Relaxed structures: P-3m1 SnSe2(0001) on P-3m1 ThCu2P2(0001)

1 cell of SnSe2(0001) on 1 of ThCu2P2(0001), with [2-1-10] along [11-20]; the film is strained by +4.3% and +4.3% in the plane and −4.3% along its normal. The learned potential PET-MAD placed the film on the substrate, for up to three pairs of terminations. DFT then relaxed up to 6 Å on each side of the interface, with the rest of the substrate held and the rest of the film rigid, and the same atoms of each slab alone.

The interface (8 Cu, 8 P, 8 Se, 4 Sn and 4 Th atoms), relaxed in r2SCAN+rVV10:
32
Lattice="3.9978 0 0 -1.9989 3.4622 0 0 0 60.48" pbc="T T F"
Cu 1.995 1.153 6.775
P -0.004 2.308 6.994
Th 1.994 3.462 8.781
P 1.997 1.154 10.509
Cu 0 2.308 11.149
Cu 1.999 1.154 12.907
P 0 2.308 13.523
Th 0 0 15.266
P 1.999 1.154 17.008
Cu 0 2.308 17.624
Cu 1.999 1.154 19.382
P 0 2.308 19.998
Th 0 0 21.741
P 1.999 1.154 23.483
Cu 0 2.308 24.099
Cu 2.171 1.065 25.86
P 0.166 2.222 26.456
Th -1.838 3.379 28.232
P 2.156 1.073 29.953
Cu 0.161 2.225 30.482
Se 0.167 2.224 32.903
Sn -1.842 3.384 34.455
Se 2.145 1.082 35.956
Se 0.16 2.234 38.832
Sn -1.839 3.388 40.352
Se 2.158 1.08 41.874
Se 0.16 2.234 44.783
Sn -1.839 3.388 46.304
Se 2.158 1.08 47.825
Se 0.176 2.25 50.717
Sn -1.825 3.4 52.239
Se 2.17 1.094 53.752

The slab of P-3m1 ThCu2P2(0001) alone (8 Cu, 8 P and 4 Th atoms), relaxed in r2SCAN+rVV10:
20
Lattice="3.9978 0 0 -1.9989 3.4622 0 0 0 38.4" pbc="T T F"
Cu 1.995 1.153 7.479
P -0.004 2.308 7.698
Th 1.994 3.462 9.485
P 1.997 1.154 11.213
Cu 0 2.308 11.853
Cu 1.999 1.154 13.612
P 0 2.308 14.228
Th 0 0 15.97
P 1.999 1.154 17.712
Cu 0 2.308 18.328
Cu 1.999 1.154 20.087
P 0 2.308 20.703
Th 0 0 22.445
P 1.999 1.154 24.187
Cu 0 2.308 24.803
Cu 1.752 0.999 26.556
P -0.238 2.158 27.157
Th 1.771 3.317 28.906
P 1.771 1.01 30.695
Cu -0.23 2.163 30.97

The strained slab of P-3m1 SnSe2(0001) alone (8 Se and 4 Sn atoms), relaxed in r2SCAN+rVV10:
12
Lattice="3.9978 0 0 -1.9989 3.4622 0 0 0 34.56" pbc="T T F"
Se 0.178 2.228 6.863
Sn -1.82 3.383 8.372
Se 2.178 1.075 9.895
Se 0.172 2.235 12.778
Sn -1.828 3.389 14.298
Se 2.17 1.081 15.819
Se 0.172 2.235 18.729
Sn -1.828 3.389 20.249
Se 2.17 1.081 21.771
Se 0.187 2.251 24.662
Sn -1.813 3.401 26.184
Se 2.181 1.095 27.697
